Relaxed structures: amorphous In76W14Zn10 oxide

A learned potential made each cell by melting and quenching, and DFT then relaxed it at 0 K.

A cell of the glass, with its volume free (In28O61W5Zn4), relaxed in r2SCAN+rVV10:
98
Lattice="10.8038 0 0 0 10.8038 0 0 0 10.8038" pbc="T T T"
O 8.518 8.381 0.025
In 1.241 2.871 0.078
O 0.914 9.369 0.445
O 3.919 10.408 0.353
O 8.185 3.694 0.713
W 6.697 7.828 0.767
In 3.395 5.852 0.873
O 8.79 0.777 0.96
O 10.026 6.406 1.011
O 6.58 9.549 1.261
O 0.883 1.205 1.363
O 3.739 2.489 1.396
O 5.176 6.954 1.479
O 0.395 3.913 1.63
O 2.244 7.476 1.6
In 2.805 0.56 1.786
Zn 6.983 2.604 1.865
In 9.323 4.7 2.073
O 9.946 9.019 2.141
W 0.925 8.509 2.327
O 7.545 7.176 2.517
In 9.939 1.208 2.608
O 5.819 4.18 2.62
O 3.309 4.654 2.733
O 4.246 10.124 3
W 4.371 3.026 3.15
O 1.61 9.999 3.127
O 5.727 1.722 3.209
O 8.52 2.767 3.166
In 5.894 6.119 3.346
In 1.333 3.876 3.433
O 2.874 1.824 3.649
In 8.542 8.701 3.689
O 0.608 7.494 3.766
O 10.086 4.865 3.949
O 8.828 10.772 3.922
O 0.233 2.126 4.186
O 4.515 7.5 4.303
O 6.542 9.24 4.298
W 4.691 9.4 4.505
In 7.062 0.602 4.764
In 1.504 0.599 4.872
O 4.369 3.469 5
In 9.317 3.144 5.104
O 1.695 4.809 5.204
O 6.302 5.518 5.318
In 0.042 6.166 5.404
O 9.065 7.606 5.433
O 3.138 9.482 5.491
O 5.167 0.123 5.645
O 7.447 2.29 5.965
Zn 4.564 6.56 5.958
O 0.46 10.118 6.081
In 5.989 3.673 6.489
O 9.262 4.897 6.457
O 2.273 1.607 6.573
In 2.755 3.729 6.627
O 7.957 10.16 6.63
In 7.727 6.405 6.708
O 10.096 1.995 6.85
Zn 1.864 8.879 6.759
O 0.806 7.319 6.993
In 9.802 8.957 7.015
O 5.823 7.637 7.135
O 3.599 5.673 7.325
In 3.98 0.676 7.413
In 8.437 1.012 7.781
O 4.51 2.811 7.756
O 1.159 4.277 7.903
O 6.559 5.092 7.986
In 9.977 3.729 8.086
In 0.923 0.957 8.16
In 6.801 9.188 8.173
O 2.39 10.077 8.218
O 8.542 7.678 8.274
In 1.755 6.085 8.629
O 10.212 10.366 8.635
O 5.242 10.516 8.62
O 8.053 2.809 8.761
In 5.007 6.456 8.792
O 9.303 5.174 9.414
O 2.519 1.761 9.541
O 0.223 7.351 9.535
O 7.729 10.651 9.488
O 10.582 2.251 9.558
O 3.19 7.223 9.694
In 7.022 4.293 9.912
O 5.841 8.11 9.943
In 4.114 3.032 9.99
In 2.667 9.202 10.083
W 9.437 6.815 10.158
O 5.011 4.932 10.295
O 2.377 4.602 10.352
Zn 8.84 2.145 10.468
In 5.896 0.189 10.578
O 7.487 6.263 10.709
In 9.745 10.102 10.686
O 6.008 2.263 10.755

A cell of the glass, with its volume free (In28O61W5Zn4), relaxed in r2SCAN+rVV10:
98
Lattice="10.9687 0 0 0 10.9687 0 0 0 10.9687" pbc="T T T"
In 2.06 7.878 0.248
In 7.949 7.151 0.313
O 8.064 2.905 0.376
O 6.056 7.846 0.35
O 4.898 4.031 0.62
In 9.965 9.479 0.59
O 3.696 9.019 0.669
In 9.578 1.726 1.139
In 10.664 4.966 1.115
O 1.541 3.983 1.162
In 6.852 4.395 1.196
O 0.565 6.94 1.436
O 8.741 5.587 1.539
In 3.335 4.938 1.632
O 4.706 1.432 1.713
O 8.699 8.36 2.02
O 6.722 10.808 2.037
In 5.013 7.882 2.12
O 10.061 10.925 2.199
O 3.068 6.984 2.276
O 10.092 3.266 2.533
O 6.301 6.006 2.582
O 6.538 3.021 2.906
W 5.979 1.239 2.966
Zn 1.036 3.319 3.106
O 1.173 8.992 3.121
In 8.284 10.037 3.213
In 8.409 6.496 3.32
W 1.283 7.179 3.303
O 1.816 1.656 3.375
O 3.85 4.455 3.571
O 1.291 5.247 3.554
O 6.159 8.651 3.805
In 0.6 0.037 3.863
O 7.787 1.062 4.019
O 10.516 7.057 4.042
Zn 8.92 2.873 4.1
In 5.831 4.632 4.267
O 4.967 0.844 4.37
O 8.031 4.586 4.575
O 9.782 10.058 4.745
O 2.402 7.296 4.784
In 3.14 1.736 5.054
O 8.151 7.299 5.146
O 10.11 1.839 5.33
In 2.816 5.056 5.294
O 2.164 10.819 5.296
O 5.578 6.45 5.378
W 6.211 8.173 5.634
O 4.766 3.524 5.734
In 10.054 8.261 5.718
O 1.894 3.255 5.834
In 8.643 0.463 6.044
In 2.656 8.997 6.094
O 7.453 9.487 6.13
O 4.703 8.934 6.22
In 8.454 5.561 6.413
O 0.763 8.683 6.788
In 0.136 2.838 6.879
O 10.341 4.763 6.9
O 7.09 1.246 7.102
O 2.625 6.134 7.087
O 3.999 1.32 7.154
In 5.78 2.819 7.34
O 6.865 7.329 7.415
O 9.537 7.179 7.472
O 7.247 4.435 7.688
O 9.368 10.465 7.889
O 1.283 1.134 8.03
In 8.28 8.68 8.297
O 2.798 9.833 8.266
O 9.584 2.3 8.353
W 3.05 0.677 8.51
In 10.903 5.951 8.523
O 4.408 4.524 8.574
Zn 0.913 8.968 8.624
In 6.015 5.954 8.676
W 3.037 5.719 8.842
O 1.652 4.458 8.889
O 4.327 7.255 8.883
In 7.448 0.61 9.074
O 1.462 7.176 9.247
O 6.707 9.678 9.168
In 10.57 0.623 9.265
O 6.324 2.382 9.373
In 8.428 3.711 9.419
O 4.449 0.202 9.718
O 2.949 2.119 9.752
In 4.924 9.049 9.957
O 10.088 4.883 10.078
O 9.295 8.094 10.092
O 7.228 5.428 10.24
Zn 1.419 3.165 10.359
O 0.724 9.686 10.393
O 8.905 0.195 10.617
In 4.779 2.155 10.749
O 3.042 5.948 10.721
O 0.206 1.817 10.826

A cell of the glass, with its volume free (In28O63W6Zn3), relaxed in r2SCAN+rVV10:
100
Lattice="11.0838 0 0 0 11.0838 0 0 0 11.0838" pbc="T T T"
O 4.523 4.474 0.018
O 1.637 10.535 0.08
O 8.616 2.492 0.184
O 1.976 4.399 0.284
O 6.186 1.408 0.359
In 7.073 7.645 0.642
O 9.001 8.565 0.568
In 0.155 3.602 0.898
W 3.491 5.699 0.942
O 7.837 5.807 1.443
O 0.959 8.181 1.456
O 4.314 10.17 1.46
O 10.378 10.844 1.524
W 7.624 1.798 1.635
O 4.839 6.721 1.584
In 2.464 9.471 1.843
O 7.367 0.082 2.169
O 0.784 2.014 2.184
In 8.758 9.497 2.408
O 6.762 2.996 2.602
O 10.795 4.687 2.623
O 2.582 5.779 2.57
O 6.879 8.454 2.599
O 9.251 1.978 2.686
In 0.427 6.631 2.711
W 11.009 0.664 2.985
O 9.719 7.682 3.176
In 5.415 10.003 3.192
In 7.843 6.574 3.369
O 1.354 10.629 3.366
O 3.519 8.738 3.608
O 4.53 0.868 3.7
In 4.24 6.734 3.912
O 9.608 10.635 3.932
O 6.009 5.669 3.951
In 10.008 3.578 4.235
In 6.775 3.835 4.603
O 0.992 7.507 4.586
O 10.9 1.615 4.743
O 8.646 5.116 4.685
O 6.741 10.283 4.751
Zn 10.222 8.446 4.963
O 4.777 3.317 5.096
In 2.024 9.368 5.119
O 8.287 7.888 5.206
O 5.533 7.954 5.249
W 4.177 1.535 5.322
O 8.265 2.497 5.458
O 3.272 5.881 5.594
In 9.238 0.534 5.768
O 2.545 2.163 5.802
O 0.245 4.261 5.775
O 3.413 10.786 5.816
W 6.87 8.893 5.956
O 11.079 9.925 5.963
In 1.252 6.062 6.12
O 5.48 1.239 6.509
In 8.532 6.14 6.616
In 0.703 2.444 6.684
O 6.755 4.652 6.654
In 4.665 4.887 6.723
O 8.157 10.246 6.856
O 10.549 7.078 7.016
O 2.191 8.54 7.146
O 5.665 9.516 7.357
O 9.941 1.745 7.505
In 8.086 3.188 7.534
O 7.376 7.652 7.451
Zn 6.625 0.143 7.705
In 3.67 10.25 7.782
In 0.162 9.225 7.869
O 9.235 4.845 8.106
O 1.705 5.532 8.286
O 4.555 6.433 8.305
O 4.358 3.628 8.44
O 1.768 10.987 8.437
O 1.419 2.453 8.615
O 7.533 1.482 8.716
In 10.8 5.962 8.941
In 2.702 7.409 8.866
In 5.926 8.016 8.892
O 4.917 0.492 8.984
O 6.95 3.89 9.433
In 9.406 1.161 9.543
In 2.587 3.903 9.453
Zn 5.509 5.22 9.528
O 0.528 7.888 9.485
O 3.957 9.011 9.466
O 10.463 10.476 9.459
In 5.624 2.329 9.64
W 1.544 0.873 9.984
O 6.922 6.473 10.031
O 6.594 9.242 10.445
O 3.004 1.69 10.532
O 0.061 1.8 10.656
O 10.281 4.981 10.701
In 8.22 4.821 10.771
In 5.102 10.569 10.763
O 2.847 6.879 10.89
In 10.859 9.132 11.08

A cell of the glass, with its volume free (In30O64W5Zn4), relaxed in r2SCAN+rVV10:
103
Lattice="11.0931 0 0 0 11.0931 0 0 0 11.0931" pbc="T T T"
In 6.863 8.192 0.315
O 2.3 6.647 0.431
O 9.82 1.386 0.545
In 2.843 8.783 0.616
O 9.836 4.363 0.704
Zn 8.803 10.906 0.891
O 4.903 1.725 1.081
O 7.48 6.414 1.219
O 4.54 10.084 1.28
W 5.9 0.243 1.439
O 11.015 6.918 1.568
O 1.374 9.977 1.562
In 0.556 0.858 1.706
In 8.591 2.782 1.674
O 7.506 9.616 1.674
In 3.396 3.093 1.947
O 4.4 5.128 2.032
In 9.347 5.817 2.176
In 10.882 8.899 2.205
O 7.258 1.251 2.392
O 1.617 4.217 2.431
In 2.21 6.159 2.524
O 2.223 1.547 2.648
O 2.988 8.023 2.629
O 10.056 10.759 2.716
O 7.861 4.33 2.917
In 6.19 5.642 2.949
O 10.165 2.408 3.105
O 5.68 10.768 3.388
O 6.075 7.845 3.497
In 4.307 9.252 3.498
O 9.625 8.033 3.692
In 7.782 9.097 3.73
O 4.545 2.432 3.854
In 0.418 3.636 4.12
O 10.107 5.314 4.067
In 6.29 1.432 4.401
In 9.726 0.919 4.477
In 2.857 1.414 4.608
O 1.575 6.09 4.635
O 2.826 10.418 4.648
O 8.001 10.814 4.828
O 6.735 5.546 4.968
O 0.764 1.45 5.096
O 2.365 3.56 5.12
In 8.472 4.409 5.124
O 4.131 6.038 5.053
In 10.837 7.029 5.167
O 7.879 2.37 5.32
In 5.869 7.334 5.604
O 4.368 8.814 5.59
W 2.828 5.136 5.858
O 1.03 8.669 5.89
O 10.509 3.668 6.129
O 7.683 8.391 6.14
O 4.927 0.959 6.277
W 2.626 9.422 6.264
O 9.677 0.752 6.646
O 9.809 6.537 6.828
In 8.478 10.156 6.811
In 0.276 1.883 7.101
O 3.968 4.33 7.147
O 1.625 5.614 7.182
O 7.979 4.364 7.26
O 2.385 10.85 7.291
In 8.238 2.265 7.502
O 6.069 6.694 7.562
O 3.138 8.254 7.645
In 5.965 4.644 7.8
O 7.267 0.357 7.925
W 5.413 0.611 7.959
In 10.195 4.851 7.993
In 8.231 7.286 8.047
O 1.924 2.348 8.215
O 5.084 9.981 8.177
O 6.166 2.521 8.331
O 9.646 9.124 8.27
Zn 1.939 7.035 8.549
O 9.952 2.772 8.64
In 4.956 7.925 8.822
O 0.113 0.056 8.927
In 2.598 4.135 8.978
O 3.512 6.088 9.12
O 4.304 1.171 9.35
O 9.033 5.946 9.44
O 7.036 8.372 9.403
In 2.204 0.665 9.478
O 0.425 7.67 9.468
W 10.965 9.453 9.532
O 0.641 4.703 9.622
O 5.934 4.999 9.913
O 1.874 9.702 9.972
In 5.56 2.849 10.41
In 10.812 2.935 10.541
Zn 7.882 4.988 10.624
O 3.619 3.691 10.824
Zn 0.411 6.141 10.929
O 6.789 0.137 10.988
O 1.395 1.789 11.046
O 4.782 7.86 10.953
O 7.452 3.144 11.077
In 4.239 5.77 11.072
O 10.047 9.512 11.076

A cell of the glass, with its volume free (In28O61W5Zn4), relaxed in r2SCAN+rVV10:
98
Lattice="11.0073 0 0 0 11.0073 0 0 0 11.0073" pbc="T T T"
O 2.294 4.275 0.111
In 9.561 5.54 0.067
W 5.163 8.017 0.122
In 8.583 8.45 0.072
O 2.456 10.938 0.097
In 10.016 0.273 0.269
O 0.092 9.467 0.683
O 7.701 4.718 0.968
O 6.803 7.832 1.136
O 0.452 1.656 1.197
O 10.741 4.249 1.191
O 8.871 1.583 1.45
O 9.614 7.157 1.444
O 4.42 8.611 1.64
O 4.062 0.502 1.941
In 1.953 0.628 2.104
In 1.905 4.409 2.068
O 8.705 9.578 2.054
O 5.438 3.619 2.542
In 10.22 2.837 2.606
W 7.051 4.379 2.57
In 10.698 8.68 2.675
In 7.995 0.394 2.775
O 3.177 5.93 2.781
O 2.487 2.516 3.024
In 7.649 7.935 3.099
In 4.843 9.986 3.196
O 8.151 3.257 3.39
O 0.868 10.427 3.404
O 6.194 0.692 3.636
In 4.5 2.048 3.611
O 7.03 5.902 3.572
O 0.621 4.383 3.712
O 1.031 7.379 3.71
O 3.205 8.733 3.797
W 2.91 6.961 4.215
O 9.371 7.767 4.295
O 10.743 2.001 4.445
O 6.266 8.967 4.422
O 8.665 10.76 4.614
O 3.921 0.247 4.74
In 10.852 6.044 4.839
In 1.676 2.952 5.044
O 4.561 6.593 5.032
In 2.125 10.156 5.116
Zn 10.413 0.225 5.212
O 9.213 4.892 5.257
O 3.749 3.158 5.37
O 2.112 5.931 5.539
Zn 7.513 5.607 5.633
In 6.915 10.92 5.677
O 0.102 9.551 5.923
In 9.795 3.106 6.088
O 6.206 1.773 6.345
In 5.199 8.194 6.315
In 9.169 8.507 6.291
O 2.937 8.577 6.317
O 2.044 0.997 6.353
O 6.252 4.432 6.469
In 4.191 4.891 6.549
O 0.648 3.825 6.664
O 7.4 7.286 6.673
In 4.15 1.175 6.798
O 10.725 6.936 6.85
O 10.113 1.205 6.93
O 5.448 10.153 7.049
O 8.176 10.086 7.318
In 1.162 8.422 7.381
O 8.376 3.363 7.548
O 4.935 6.678 7.774
W 6.654 3.027 7.886
O 4.64 2.917 7.984
In 0.874 1.012 8.112
In 0.769 5.398 8.053
O 2.877 5.057 8.246
Zn 8.964 0.684 8.414
In 6.884 6.406 8.617
O 0.917 10.024 8.683
O 7.038 1.416 8.819
In 6.645 10.265 8.894
O 4.082 0.386 8.952
Zn 3.452 6.815 9.048
O 6.44 4.355 9.148
O 1.502 7.264 9.145
O 1.982 2.3 9.238
O 10.567 4.619 9.487
O 10.341 1.456 9.618
In 3.568 3.597 9.648
O 6.326 8.305 9.593
O 8.591 6.807 9.734
O 3.679 8.646 10.077
O 8.542 10.259 10.088
In 1.631 9.083 10.365
In 0.521 3.063 10.516
W 4.198 0.47 10.73
O 4.736 6.323 10.836
O 4.571 2.196 10.937
O 5.671 10.415 10.967

A cell of the glass, with its volume free (In28O61W5Zn4), relaxed in r2SCAN+rVV10:
98
Lattice="10.8255 0 0 0 10.8255 0 0 0 10.8255" pbc="T T T"
O 4.948 3.259 0.241
O 6.722 6.13 0.315
O 7.63 0.477 0.481
O 4.695 0.533 0.74
O 1.894 2.274 0.687
W 9.223 10.534 0.765
In 4.617 6.995 0.882
O 5.836 8.76 1.009
O 8.807 8.815 1.004
In 1.629 4.402 1.108
O 7.705 3.208 1.485
O 10.418 4.009 1.512
In 5.958 2.065 1.635
O 1.078 6.736 1.553
O 0.694 9.744 1.616
O 3.471 5.401 1.658
O 3.114 8.418 1.708
O 9.916 0.916 1.918
Zn 7.276 5.09 2.09
In 1.258 1.081 2.29
O 8.388 6.614 2.384
In 4.377 10.016 2.364
W 1.316 8.226 2.455
In 7.095 8.119 2.648
O 5.516 5.905 2.749
In 9.326 2.79 2.86
O 2.488 3.862 3.041
O 2.916 0.437 3.306
O 5.66 0.702 3.334
O 5.222 3.287 3.357
W 4.087 4.868 3.412
Zn 9.717 5.903 3.515
O 10.616 7.835 3.475
O 8.065 9.623 3.65
O 5.342 8.659 3.652
O 0.283 2.198 3.827
O 8.398 4.382 3.825
O 2.172 8.447 4.2
O 8.254 1.649 4.42
O 3.391 6.143 4.495
O 0.341 5.378 4.65
In 4.109 1.584 4.668
O 10.65 10.54 4.749
In 6.946 3.293 4.806
In 1.335 3.612 4.851
In 6.902 10.804 4.945
In 9.448 8.763 4.956
In 4.221 8.084 5.209
O 3.405 3.537 5.283
O 5.791 5.024 5.301
O 7.935 6.807 5.568
In 9.893 1.342 5.709
In 1.302 6.763 5.793
In 1.465 9.958 5.838
O 5.916 1.86 5.958
O 5.389 9.9 6.148
O 2.83 0.767 6.169
O 0.119 8.302 6.349
O 0.306 2.835 6.541
O 8.126 9.49 6.457
W 6.928 5.765 6.588
O 8.04 4.225 6.712
O 5.317 7.057 6.745
O 2.959 8.758 6.794
In 3.702 4.219 7.227
O 2.594 5.933 7.185
O 8.583 1.193 7.408
In 6.49 8.656 7.518
Zn 9.804 3.96 7.558
O 10.709 5.769 7.635
In 4.02 10.71 7.643
O 0.371 10.777 7.632
O 5.652 4.282 7.813
In 6.853 2.292 7.923
In 9.262 10.063 8.139
O 7.29 6.586 8.245
In 1.1 1.862 8.355
In 3.534 7.395 8.382
O 2.872 2.932 8.572
O 5.413 1.011 8.854
O 4.793 9.065 8.874
O 10.397 3.007 9.144
O 2.511 0.312 9.223
W 0.223 6.512 9.225
O 1.591 7.877 9.246
O 9.91 8.098 9.186
Zn 1.192 9.738 9.248
O 7.545 9.317 9.262
O 7.552 3.481 9.487
O 4.292 6.171 9.823
In 5.865 4.708 9.871
O 1.289 5.318 10.039
O 10.178 10.711 10.091
O 9.57 5.845 10.21
In 8.114 7.394 10.214
In 3.596 1.887 10.272
In 5.919 10.236 10.266
In 9.211 3.735 10.657
